Relaxed structures: amorphous Ta60La27Ti13 oxide

A learned potential made each cell by melting and quenching, and DFT then relaxed it at 0 K.

A cell of the glass, with its volume free (La9O69Ta19Ti4), relaxed in r2SCAN+rVV10:
101
Lattice="11.0792 0 0 0 11.0792 0 0 0 11.0792" pbc="T T T"
Ta 3.664 8.094 0.027
O 8.294 6.961 0.056
O 5.662 8.309 0.061
Ta 0.355 10.182 0.127
O 8.536 4.302 0.363
Ti 6.76 3.1 0.473
O 10.934 5.315 0.475
O 1.998 7.03 0.45
O 8.042 9.667 0.594
O 7.96 1.688 0.71
O 3.848 4.05 0.661
Ta 6.416 6.686 0.768
O 10.709 8.442 0.796
O 10.116 0.329 0.872
Ta 3.403 2.134 1.09
O 5.448 2.147 1.348
O 4.465 6.635 1.409
O 6.235 4.829 1.47
La 5.914 10.871 1.545
Ta 8.927 8.306 1.685
O 3.709 9.12 1.813
O 1.297 10.421 1.763
O 1.684 2.612 1.882
Ta 9.679 4.748 2.014
O 9.854 2.806 2.119
Ti 9.158 1.14 2.232
O 7.213 7.482 2.307
Ta 4.41 4.867 2.356
O 3.639 0.633 2.459
O 9.761 6.695 2.484
La 1.002 7.004 2.576
Ti 2.739 10.204 2.895
O 7.607 0.689 3.013
O 3.795 3.128 2.997
O 0.272 4.685 2.983
O 2.655 5.366 2.982
O 9.181 9.503 3.031
O 8.315 4.803 3.378
Ta 1.825 3.539 3.608
O 6.536 9.72 3.947
O 5.449 5.147 4.018
O 1.606 8.816 3.958
O 9.882 0.733 4.174
O 1.707 1.639 4.366
O 3.772 10.091 4.641
Ta 8.229 10.574 4.632
Ta 7.7 5.773 4.938
O 3.837 7.431 4.906
Ta 5.26 8.775 5.011
O 0.462 3.557 5.125
O 3.034 4.04 5.215
O 6.573 7.284 5.312
Ta 11.029 1.71 5.433
Ta 2.132 8.052 5.645
Ta 4.808 4.395 5.693
O 9.135 9.396 5.746
O 9.266 6.149 5.822
O 1.025 6.633 5.773
O 7.522 0.596 5.889
O 5.286 2.624 5.905
La 3.592 1.066 6.05
O 7.023 4.487 6.049
O 9.666 2.555 6.41
O 5.421 9.388 6.684
O 1.239 9.381 6.822
O 0.934 1.06 6.886
La 10.767 4.64 7.077
O 4.775 5.335 7.314
La 7.303 2.281 7.446
O 3.23 7.978 7.373
La 9.73 8.26 7.581
O 2.985 2.741 7.748
O 5.231 1.005 8.011
O 7.848 6.636 8.096
La 5.659 7.557 8.238
O 2.79 0.016 8.333
Ta 2.282 9.175 8.471
O 7.684 9.235 8.487
Ta 1.693 1.766 8.726
O 0.243 2.952 8.677
O 8.72 3.971 8.735
O 0.882 7.899 8.946
O 8.611 0.989 9.11
O 1.637 5.175 9.149
O 10.127 6.212 9.137
Ti 4.702 0.063 9.404
La 3.973 4.325 9.358
O 4.185 9.259 9.376
Ta 8.28 5.601 9.571
O 10.027 9.701 9.721
O 3.857 6.776 9.789
Ta 8.193 10.369 9.826
O 6.193 3.087 9.9
O 0.691 0.572 9.979
O 6.354 5.784 10.047
Ta 0.735 6.338 10.177
O 6.314 10.891 10.242
O 2.532 2.476 10.333
La 9.938 2.418 10.451
O 2.096 9.372 10.528
O 3.968 0.593 11.013

A cell of the glass, with its volume free (La9O69Ta19Ti4), relaxed in r2SCAN+rVV10:
101
Lattice="11.2871 0 0 0 11.2871 0 0 0 11.2871" pbc="T T T"
Ta 9.98 7.345 0.139
O 10.805 3.957 0.231
La 0.104 10.867 0.3
O 6.985 2.128 0.633
O 2.601 10.358 0.614
Ta 7.773 0.532 0.875
O 4.114 1.199 0.863
O 6.7 10.19 0.997
La 5.403 3.808 1.054
O 0.4 6.614 1.129
O 9.641 0.842 1.289
O 9.251 5.882 1.318
O 4.465 7.023 1.359
O 9.165 8.588 1.387
La 6.745 7.709 1.611
Ta 0.096 4.829 1.778
La 2.378 8.094 1.809
O 1.873 4.422 2.098
Ta 3.321 0.121 2.192
O 0.287 9.259 2.259
O 1.373 0.448 2.425
O 6.868 5.347 2.371
O 11.168 2.642 2.656
O 4.119 9.859 2.695
O 7.738 0.721 2.907
Ti 9.527 1.828 2.957
O 4.304 4.29 3.08
Ti 10.079 8.654 3.057
Ta 8.538 5.249 3.206
O 10.519 5.107 3.419
O 8.561 3.281 3.537
O 8.619 7.224 3.525
O 9.161 9.96 3.772
O 3.219 1.247 3.876
Ta 2.744 4.672 3.868
O 1.851 6.395 3.868
Ta 0.998 1.502 3.973
O 6.628 8.725 4.067
Ti 7.303 10.615 4.103
O 10.351 1.082 4.363
O 2.605 8.683 4.369
O 5.865 2.573 4.596
O 1.612 3.237 4.629
O 5.5 11.146 4.581
O 10.944 8.192 4.755
O 7.949 5.398 5.07
Ti 7.491 7.292 5.13
La 4.546 9.132 5.346
O 1.07 0.24 5.408
Ta 4.678 1.422 5.375
Ta 1.329 7.69 5.386
O 3.49 5.154 5.604
O 7.818 11.068 5.656
O 5.778 6.946 5.865
La 7.677 2.985 5.965
La 9.946 10.223 6.113
O 8.319 8.273 6.315
O 3.578 2.578 6.488
O 3.573 11.118 6.46
O 0.979 6.345 6.663
O 1.31 9.186 6.747
O 9.23 1.378 7.013
O 5.847 1.671 7.048
Ta 4.539 6.03 7.028
O 3.396 7.489 6.993
La 1.605 4.031 7.091
Ta 1.843 11.034 7.242
O 6.099 4.389 7.336
O 1.287 1.649 7.588
O 10.628 3.542 7.75
O 10.187 8.467 8.037
Ta 4.763 2.93 8.097
O 3.654 4.558 8.114
O 7.848 6.26 8.068
O 11.156 10.985 8.102
Ta 10.659 1.569 8.159
Ta 8.456 7.976 8.409
O 7.093 9.334 8.422
O 5.233 6.423 8.844
La 1.01 7.464 8.864
O 2.489 10.553 8.991
O 0.925 4.948 9.209
O 3.731 1.875 9.265
Ta 6.862 5.016 9.263
O 8.53 4.208 9.487
Ta 10.505 4.235 9.648
O 5.867 3.404 9.654
O 10.161 6.234 9.838
O 10.305 2.143 9.874
O 5.075 10.915 9.97
Ta 6.543 9.871 10.203
Ta 3.196 0.433 10.396
O 8.386 8.081 10.354
O 8.096 11.112 10.394
O 2.767 7.516 10.49
O 1.532 1.144 10.705
Ta 4.392 6.643 10.722
O 5.703 8.275 10.757
O 11.259 8.611 10.764
O 3.888 4.906 11.001
O 6.481 5.72 10.974

A cell of the glass, with its volume free (La8O70Ta20Ti4), relaxed in r2SCAN+rVV10:
102
Lattice="11.1384 0 0 0 11.1384 0 0 0 11.1384" pbc="T T T"
O 0.001 9.878 0.011
O 9.354 3.153 0.142
O 7.606 5.509 0.229
O 7.905 9.698 0.157
O 7.066 2.49 0.273
O 3.733 4.919 0.645
O 2.379 2.514 0.77
O 0.055 4.811 1.036
Ta 3.903 9.515 1.003
La 4.903 2.182 1.077
Ti 1.965 4.356 1.134
O 5.296 10.917 1.266
Ta 7.87 3.971 1.403
O 5.589 8.467 1.365
O 0.042 1.293 1.465
O 2.564 10.974 1.666
Ta 6.967 9.841 1.853
O 6.155 4.074 2.082
O 8.245 0.199 2.178
O 3.096 8.454 2.262
O 9.055 5.268 2.442
La 4.833 6.356 2.434
O 1.789 5.742 2.535
Ta 1.956 1.485 2.572
Ta 10.818 5.807 2.748
Ta 9.969 0.732 2.831
O 8.633 2.754 2.821
O 1.358 3.355 2.795
O 8.056 8.595 2.821
O 10.799 7.631 3.135
O 10.326 10.042 3.074
O 3.71 1.762 3.17
O 6.113 10.131 3.746
O 0.848 0.632 3.784
O 3.805 4.552 3.813
O 6.702 6.313 3.806
La 1.522 9.361 3.799
O 6.555 1.551 4.101
Ta 9.368 8.671 4.235
Ta 2.003 4.53 4.33
O 0.078 5.124 4.409
O 4.196 7.288 4.494
O 9.726 1.437 4.587
Ta 8.085 2.651 4.693
O 6.647 3.968 5.032
O 8.411 10.089 5.105
La 4.598 2.66 5.191
O 9.015 6.995 5.17
O 2.095 2.92 5.268
Ta 6.677 11.066 5.255
Ta 7.415 5.863 5.379
O 2.631 10.658 5.389
O 8.927 4.3 5.562
O 10.755 9.186 5.577
O 1.945 7.937 5.76
O 2.312 5.394 6.066
Ta 3.516 6.97 6.106
O 7.854 1.41 6.183
O 5.224 0.539 6.274
O 6.683 7.31 6.398
O 4.884 5.403 6.495
La 9.817 0.185 6.906
O 10.382 2.649 7.06
Ta 2.529 11.084 7.136
O 7.005 10.061 7.159
La 0.225 7.659 7.268
O 4.472 8.24 7.273
O 3.321 1.725 7.38
O 10.954 5.232 7.392
Ta 9.409 4.157 7.467
O 7.483 5.076 7.519
La 1.563 3.376 7.57
O 5.687 2.851 7.707
O 0.906 0.688 7.753
Ta 6.423 8.487 7.873
Ta 5.619 4.705 8.022
O 1.944 9.396 8.072
O 4.08 10.597 8.283
Ta 5.129 1.122 8.468
O 2.715 6.926 8.501
O 10.032 9.313 8.456
O 8.458 2.933 8.747
O 3.652 4.332 8.668
O 7.811 7.684 8.895
Ta 3.511 8.723 9.095
O 6.801 0.825 9.261
O 9.593 5.193 9.419
O 5.394 5.873 9.506
O 5.415 8.867 9.478
O 0.416 2.813 9.677
O 9.501 0.425 9.852
O 4.258 1.65 9.98
Ta 3.393 5.729 9.98
Ti 8.226 1.79 10.052
Ti 8.477 6.505 10.14
Ta 9.576 9.556 10.295
O 1.638 5.03 10.397
La 1.134 0.647 10.531
Ti 10.688 4.102 10.515
O 2.973 9.999 10.505
O 3.537 7.595 10.78
O 9.655 7.611 10.842

A cell of the glass, with its volume free (La9O69Ta19Ti4), relaxed in r2SCAN+rVV10:
101
Lattice="11.2637 0 0 0 11.2637 0 0 0 11.2637" pbc="T T T"
O 7.954 5.717 0.03
La 10.341 10.716 0.378
O 2.51 0.34 0.46
O 0.523 5.846 0.458
O 5.347 0.629 0.635
O 6.742 8.671 0.625
Ta 6.419 2.213 0.772
O 3.131 5.222 1.023
O 0.413 8.643 1.046
La 4.425 9.512 1.014
O 9.871 4.081 1.195
Ta 9.782 5.92 1.182
O 5.55 3.897 1.302
O 5.434 6.653 1.421
O 0.854 2.28 1.75
O 8.769 10.165 1.987
Ta 1.645 5.844 2.146
O 8.606 7.168 2.121
Ti 2.014 1 2.188
O 7.096 1.703 2.435
O 3.661 1.911 2.384
Ta 7.651 8.805 2.376
O 0.447 10.955 2.416
O 2.818 10.12 2.747
O 10.96 5.926 2.771
O 2.214 7.482 2.844
Ta 0.997 9.196 2.81
Ta 5.4 5.344 2.881
O 5.879 9.59 2.937
La 10.887 3.433 3.519
O 1.819 4.646 3.485
O 7.014 5.299 3.631
O 10.663 8.521 3.579
O 8.658 3.475 3.716
O 4.382 4.009 3.804
O 4.881 6.673 4.132
O 2.209 1.022 4.164
Ta 7.848 1.923 4.224
Ta 4.107 2.178 4.225
O 4.66 0.206 4.337
O 7.514 8.498 4.328
O 9.756 1.305 4.602
O 7.538 11.216 4.567
O 1.585 9.17 4.8
Ta 2.959 10.564 4.832
O 5.967 2.306 4.893
Ta 6.233 9.997 4.951
Ta 10.675 7.669 5.288
O 4.299 9.216 5.381
O 9.395 6.358 5.465
La 3.138 7.072 5.489
La 7.046 6.564 5.646
O 3.142 2.608 5.895
O 10.927 3.328 5.872
O 0.86 6.613 5.942
O 8.037 2.255 6.215
O 10.235 9.006 6.411
Ta 10.061 1.666 6.494
O 5.784 0.155 6.599
O 6.66 8.984 6.642
O 2.851 11.138 6.618
O 0.548 0.976 6.918
Ti 6.356 1.858 6.963
O 5.014 6.046 7.042
Ta 2.193 1.816 7.318
La 11.143 4.955 7.445
O 5.268 3.261 7.524
O 9.272 0.258 7.635
O 3.164 7.996 7.786
La 4.613 9.929 7.925
O 7.391 5.103 8.095
O 9.628 6.865 8.107
O 9.714 2.658 8.162
La 8.838 9.251 8.209
O 1.425 3.227 8.276
Ti 5.485 4.856 8.28
O 7.014 1.497 8.603
O 3.326 1.211 8.733
O 1.164 6.606 9.107
Ta 8.796 1.323 9.331
O 3.559 5.143 9.329
Ta 8.633 5.902 9.344
Ta 3.117 7.002 9.347
O 7.443 7.546 9.491
O 10.067 4.717 9.626
O 11.047 9.261 9.699
O 8.608 10.809 10.033
O 4.803 7.704 10.073
O 4.323 10.539 10.105
O 5.717 5.209 10.233
O 10.458 1.41 10.442
O 5.153 2.614 10.444
Ta 0.423 7.743 10.503
Ta 3.852 1.106 10.584
La 0.388 3.311 10.797
O 9.872 7.123 10.835
O 2.392 7.99 10.84
O 7.913 2.202 10.949
O 2.808 2.898 10.902
Ta 6.366 6.921 11.008
Ti 4.127 4.194 11.072

A cell of the glass, with its volume free (La8O67Ta18Ti5), relaxed in r2SCAN+rVV10:
98
Lattice="11.0844 0 0 0 11.0844 0 0 0 11.0844" pbc="T T T"
O 4.698 10.208 0.07
O 9.479 3.643 0.228
Ta 0.011 4.773 0.373
O 7.069 6.597 0.617
Ta 8.69 7.592 0.677
O 3.317 1.902 0.808
O 9.794 9.445 0.756
O 4.201 6.153 0.995
O 9.969 6.291 1.086
O 2.505 8.651 1.111
O 7.356 3.022 1.17
Ta 2.456 6.707 1.238
O 7.112 10.839 1.269
O 9.873 1.099 1.439
Ti 6.406 1.522 1.479
O 11.061 3.447 1.889
O 1.348 5.403 1.994
Ta 8.986 10.687 2.007
O 2.439 10.941 1.981
Ta 9.172 2.941 2.123
O 8.09 8.546 2.318
Ti 3.324 1.395 2.654
Ta 3.056 9.327 2.902
O 7.847 1.41 2.98
O 5.248 1.623 2.975
O 8.843 4.493 3.056
O 2.559 7.373 3.24
O 4.79 8.768 3.28
O 2.413 2.511 3.547
O 9.665 10.358 3.658
O 6.52 6.808 3.823
Ti 6.945 8.574 3.772
La 0.735 4.095 3.98
O 9.994 2.366 4.116
O 10.848 6.706 4.089
O 3.539 10.983 4.193
O 1.611 9.392 4.293
O 6.475 10.39 4.33
Ta 6.658 1.092 4.54
La 8.546 5.98 4.832
Ta 1.181 7.487 4.906
La 4.556 6.646 4.968
O 8.148 8.372 5.11
O 7.379 3.17 5.198
O 2.122 5.822 5.256
O 8.152 0.831 5.747
Ta 9.2 2.567 5.828
O 10.109 4.326 5.794
Ta 2.838 10.393 5.845
O 5.389 1.665 5.85
O 4.242 4.392 5.943
La 9.806 10.054 5.931
O 3.089 8.475 6.077
O 1.456 3.233 6.42
Ti 5.971 3.816 6.403
O 0.299 8.141 6.405
O 6.699 5.413 6.468
O 1.113 10.779 6.572
O 3.044 1.164 6.712
O 5.573 7.792 6.686
O 10.444 1.417 6.804
Ta 2.592 4.86 7.078
O 4.328 10.291 7.151
Ta 1.23 1.583 7.315
O 9.279 6.343 7.349
O 0.837 5.457 7.565
Ta 4.919 1.138 7.719
O 8.888 3.35 7.711
O 3.265 6.525 7.656
Ti 10.102 4.854 7.781
O 5.814 2.926 7.999
Ta 4.252 8.328 7.997
O 8.89 9.378 8.001
La 7.392 7.388 8.211
O 6.376 0.362 8.526
O 3.144 3.794 8.495
La 0.693 7.545 8.773
O 2.721 8.896 9.017
O 5.673 9.152 8.965
O 1.393 1.656 9.137
O 3.874 1.321 9.297
O 5.031 6.875 9.404
O 10.478 5.044 9.581
O 7.029 5.089 9.569
O 0.21 9.959 9.554
La 7.76 2.788 9.746
Ta 9.443 9.819 9.766
O 8.511 0.331 10.04
O 9.557 7.723 9.978
Ta 3.189 2.965 10.28
Ta 6.305 10.467 10.332
O 7.598 8.976 10.533
La 2.393 10.66 10.633
O 4.719 3.992 10.691
Ta 5.657 5.719 10.674
O 6.063 1.373 10.8
O 1.651 3.864 10.828
O 1.375 6.507 10.79

A cell of the glass, with its volume free (La9O69Ta19Ti4), relaxed in r2SCAN+rVV10:
101
Lattice="11.0492 0 0 0 11.0492 0 0 0 11.0492" pbc="T T T"
O 0.244 3.512 0.235
O 10.268 7.099 0.255
O 3.065 1.687 0.543
O 7.592 8.328 0.5
Ta 1.065 7.189 0.835
O 5.337 10.173 0.865
La 6.153 1.428 0.988
O 0.478 9.104 1.2
O 1.795 5.439 1.325
La 4.303 4.86 1.364
O 7.875 10.803 1.43
O 8.727 2.57 1.571
O 7.962 6.219 1.605
O 2.742 8.012 1.773
Ta 6.685 9.317 1.818
Ti 8.227 4.411 1.978
Ta 0.829 3.817 2.059
O 5.425 7.706 2.075
O 10.298 5.02 2.17
Ti 2.605 1.308 2.378
O 0.677 1.942 2.383
O 6.497 4.246 2.445
O 2.006 10.658 2.412
O 4.489 1.381 2.66
O 2.691 3.436 2.702
O 0.273 7.272 2.89
O 9.75 9.801 3.035
Ta 0.699 9.382 3.13
La 9.256 1.094 3.425
Ta 3.852 8.116 3.365
O 4.768 9.824 3.433
O 3.967 6.138 3.486
O 7.351 8.898 3.623
O 6.803 0.773 3.661
La 6.644 6.368 3.816
O 8.683 4.596 3.892
O 0.486 4.164 4.035
Ta 10.469 5.865 4.016
O 0.394 0.134 4.35
O 2.21 8.625 4.336
Ta 5.11 0.514 4.378
O 2.985 0.68 4.515
O 8.972 7.016 4.475
Ta 8.919 8.967 4.736
La 2.633 4.727 4.85
O 10.861 8.785 4.868
O 4.965 7.831 5.081
O 0.861 6.397 5.245
O 4.883 2.212 5.351
O 8.523 2.25 5.412
O 6.519 4.808 5.518
Ta 1.551 0.576 5.735
Ta 8.154 4.051 5.757
O 8.949 10.46 5.846
O 9.783 5.099 6.084
O 5.422 10.477 6.079
Ta 1.111 8.102 6.288
O 2.35 2.423 6.389
O 7.612 8.276 6.409
O 3.869 4.461 6.618
O 1.641 9.998 6.621
O 0.136 1.589 6.744
Ta 5.695 8.291 6.767
Ta 4.431 2.708 7.127
O 2.52 7.307 7.146
O 10.56 8.033 7.292
O 6.265 1.715 7.419
La 8.841 1.214 7.592
O 5.35 6.767 7.629
O 8.225 3.949 7.735
O 3.769 0.87 7.793
O 0.955 4.622 7.827
Ti 9.009 9 7.915
Ta 1.202 2.7 8.024
Ti 10.095 4.785 7.958
Ta 5.647 0.032 8.085
O 7.395 10.377 8.207
O 4.923 9.245 8.326
O 5.473 3.874 8.363
La 3.353 5.657 8.593
O 9.892 10.334 8.666
O 10.346 2.996 8.841
O 3.012 3.082 8.789
O 9.644 5.851 9.184
O 1.291 1.267 9.252
O 8.624 8.117 9.395
Ta 6.9 4 9.538
O 6.978 5.89 9.739
O 5.159 0.751 9.845
Ta 3.097 0.935 9.845
O 7.935 2.281 9.823
O 2.768 10.257 10.161
O 1.899 7.376 10.27
O 4.278 6.152 10.646
La 4.132 8.465 10.68
Ta 9.674 2.643 10.805
Ta 8.475 6.582 10.763
O 10.149 0.926 11.04
O 5.796 3.528 10.97
O 8.575 4.481 11.021
La 9.641 9.75 11.036
